Relaxed crystal structures

Pd2O(SO4) (P-1), relaxed in r2SCAN+rVV10:
{"group": "P-1", "cell": {"a": 4.134, "b": 4.145, "c": 11.644, "alpha": 79.92, "beta": 81.9, "gamma": 82.77}, "sites": [["Pd", "2i", 0.2411, 0.2362, 0.0308], ["Pd", "2i", 0.2463, 0.7464, 0.5001], ["S", "2i", 0.177, 0.1489, 0.7082], ["O", "2i", 0.0198, 0.5815, 0.3737], ["O", "2i", 0.0436, 0.0877, 0.2348], ["O", "2i", 0.2516, 0.7474, 0.0014], ["O", "2i", 0.3474, 0.3055, 0.778], ["O", "2i", 0.4339, 0.9711, 0.6211]]}

Pd2O(SO4) (I41/a), relaxed in r2SCAN+rVV10:
{"group": "I4_1/a", "origin": 1, "cell": {"a": 7.309, "c": 7.062}, "sites": [["O", "4a", 0, 0, 0], ["S", "4b", 0, 0, 0.5], ["Pd", "8c", 0, 0.25, 0.125], ["O", "16f", 0.0817, 0.1446, 0.3804]]}

Pd2O(SO4) (P-1), relaxed in r2SCAN+rVV10:
{"group": "P-1", "cell": {"a": 6.591, "b": 6.546, "c": 5.16, "alpha": 75.94, "beta": 77, "gamma": 74.27}, "sites": [["Pd", "2i", 0.1729, 0.1191, 0.9599], ["Pd", "2i", 0.834, 0.2154, 0.4781], ["S", "2i", 0.3811, 0.3315, 0.3578], ["O", "2i", 0.9732, 0.9796, 0.2657], ["O", "2i", 0.3304, 0.1783, 0.2298], ["O", "2i", 0.3829, 0.2409, 0.651], ["O", "2i", 0.2226, 0.5411, 0.3126], ["O", "2i", 0.6013, 0.3631, 0.2417]]}

Pd2O(SO4) (Cmce), relaxed in r2SCAN+rVV10:
{"group": "Cmce", "cell": {"a": 6.947, "b": 9.687, "c": 13.738}, "sites": [["Pd", "8c", 0.25, 0.25, 0], ["Pd", "8f", 0, -0.0218, 0.1087], ["O", "8f", 0, 0.8594, -0.0081], ["S", "8f", 0, 0.6719, 0.177], ["O", "16g", 0.1745, 0.6387, 0.118], ["O", "8f", 0, 0.8199, 0.2055], ["O", "8f", 0, 0.5874, 0.2628]]}

Pd2O(SO4) (P-1), relaxed in r2SCAN+rVV10:
{"group": "P-1", "cell": {"a": 5.647, "b": 6.195, "c": 7.467, "alpha": 106.03, "beta": 109.19, "gamma": 68.89}, "sites": [["Pd", "1d", 0.5, 0, 0], ["Pd", "1c", 0, 0.5, 0], ["Pd", "2i", 0.0723, 0.02, 0.216], ["S", "2i", 0.8173, 0.7673, 0.3515], ["O", "2i", 0.8771, 0.8416, 0.983], ["O", "2i", 0.0754, 0.8036, 0.378], ["O", "2i", 0.7955, 0.7444, 0.5357], ["O", "2i", 0.799, 0.5511, 0.2044], ["O", "2i", 0.5993, 0.9738, 0.2824]]}

Pd2O(SO4) (P2/m), relaxed in r2SCAN+rVV10:
{"group": "P2/m", "cell": {"a": 5.974, "b": 11.924, "c": 5.529, "beta": 89.11}, "sites": [["Pd", "2m", 0.2503, 0, 0.494], ["Pd", "2i", 0, 0.1242, 0], ["Pd", "2j", 0.5, 0.1241, 0], ["Pd", "1b", 0, 0.5, 0], ["Pd", "1h", 0.5, 0.5, 0.5], ["S", "4o", 0.7501, 0.3132, 0.2519], ["O", "2m", -0.0077, 0, 0.2492], ["O", "2m", 0.5121, 0, 0.2488], ["O", "4o", 0.9535, 0.2419, 0.2651], ["O", "4o", 0.5428, 0.2442, 0.2527], ["O", "4o", 0.7537, 0.3838, 0.0295], ["O", "4o", 0.7468, 0.384, 0.4724]]}

Pd2O(SO4) (P2/m), relaxed in r2SCAN+rVV10:
{"group": "P2/m", "cell": {"a": 5.985, "b": 23.912, "c": 5.54, "beta": 89.3}, "sites": [["Pd", "1a", 0, 0, 0], ["Pd", "1d", 0.5, 0, 0], ["Pd", "4o", 0.2501, 0.0631, 0.4964], ["Pd", "2i", 0, 0.1245, 0], ["Pd", "2j", 0.5, 0.1243, 0], ["Pd", "2i", 0, 0.3113, 0], ["Pd", "2l", 0.5, 0.3118, 0.5], ["Pd", "1f", 0, 0.5, 0.5], ["Pd", "1e", 0.5, 0.5, 0], ["S", "4o", 0.7502, 0.2186, 0.2525], ["S", "4o", 0.75, 0.4052, 0.2498], ["O", "4o", 0.9961, 0.0629, 0.2497], ["O", "4o", 0.5076, 0.0627, 0.2497], ["O", "4o", 0.9532, 0.183, 0.2659], ["O", "4o", 0.5429, 0.1843, 0.2529], ["O", "4o", 0.7539, 0.2536, 0.0299], ["O", "4o", 0.7471, 0.254, 0.4719], ["O", "4o", 0.7573, 0.3699, 0.0296], ["O", "4o", 0.7426, 0.3701, 0.4711], ["O", "4o", 0.9544, 0.4402, 0.2522], ["O", "4o", 0.5457, 0.4403, 0.2478]]}

Pd2O(SO4) (P222), relaxed in r2SCAN+rVV10:
{"group": "P222", "cell": {"a": 5.996, "b": 11.905, "c": 5.475}, "sites": [["Pd", "2j", 0.25, 0, 0.5], ["Pd", "2m", 0, 0.1251, 0], ["Pd", "2o", 0.5, 0.1249, 0], ["Pd", "1c", 0, 0.5, 0], ["Pd", "1h", 0.5, 0.5, 0.5], ["S", "4u", 0.7503, 0.3147, 0.2521], ["O", "2q", 0, 0, 0.2494], ["O", "2r", 0.5, 0, 0.2495], ["O", "4u", 0.9531, 0.2434, 0.2655], ["O", "4u", 0.5431, 0.2459, 0.2543], ["O", "4u", 0.7508, 0.3842, 0.025], ["O", "4u", 0.7504, 0.3849, 0.4765]]}

Pd2O(SO4) (I-42d), relaxed in r2SCAN+rVV10:
{"group": "I-42d", "cell": {"a": 7.243, "c": 7.344}, "sites": [["O", "4a", 0, 0, 0], ["S", "4b", 0, 0, 0.5], ["Pd", "8d", 1.0086, 0.25, 0.125], ["O", "16e", 0.0369, 0.1652, 0.3883]]}

Pd2O(SO4) (I41/a), relaxed in r2SCAN:
{"group": "I4_1/a", "origin": 1, "cell": {"a": 7.353, "c": 7.111}, "sites": [["O", "4a", 0, 0, 0], ["S", "4b", 0, 0, 0.5], ["Pd", "8c", 0, 0.25, 0.125], ["O", "16f", 0.0751, 0.1473, 0.3817]]}

Pd2O(SO4) (C2/m), relaxed in r2SCAN+rVV10:
{"group": "C2/m", "cell": {"a": 5.983, "b": 47.823, "c": 5.543, "beta": 89.32}, "sites": [["Pd", "4g", 0, 0.2499, 0], ["Pd", "8j", 0.2501, 0.2185, 0.4972], ["Pd", "4g", 0, 0.1877, 0], ["Pd", "4g", 0, 0.3121, 0], ["Pd", "4g", 0, 0.0943, 0], ["Pd", "4h", 0, 0.4059, 0.5], ["Pd", "2c", 0, 0, 0.5], ["Pd", "2b", 0, 0.5, 0], ["S", "8j", 0.7501, 0.1407, 0.2525], ["S", "8j", 0.75, 0.0474, 0.2498], ["O", "8j", 0.9973, 0.2185, 0.2498], ["O", "8j", 0.5063, 0.2188, 0.2496], ["O", "8j", 0.9535, 0.1584, 0.266], ["O", "8j", 0.5429, 0.1579, 0.2528], ["O", "8j", 0.7537, 0.1232, 0.03], ["O", "8j", 0.747, 0.123, 0.4718], ["O", "8j", 0.7573, 0.0651, 0.0297], ["O", "8j", 0.7427, 0.065, 0.471], ["O", "8j", 0.9545, 0.0299, 0.2522], ["O", "8j", 0.5456, 0.0299, 0.2477]]}

Pd2O(SO4) (I41/a), relaxed in r2SCAN+rVV10:
{"group": "I4_1/a", "origin": 2, "cell": {"a": 7.306, "c": 21.434}, "sites": [["Pd", "8c", 0, 0, 0], ["Pd", "16f", 0.0037, 0.0014, 0.6683], ["S", "4a", 0, 0.25, 0.125], ["S", "8e", 0, 0.25, 0.456], ["O", "4b", 0, 0.25, 0.625], ["O", "8e", 0, 0.25, 0.2905], ["O", "16f", 0.0588, 0.0926, 0.0868], ["O", "16f", 0.0679, 0.4027, 0.4174], ["O", "16f", 0.0684, 0.4028, 0.755]]}
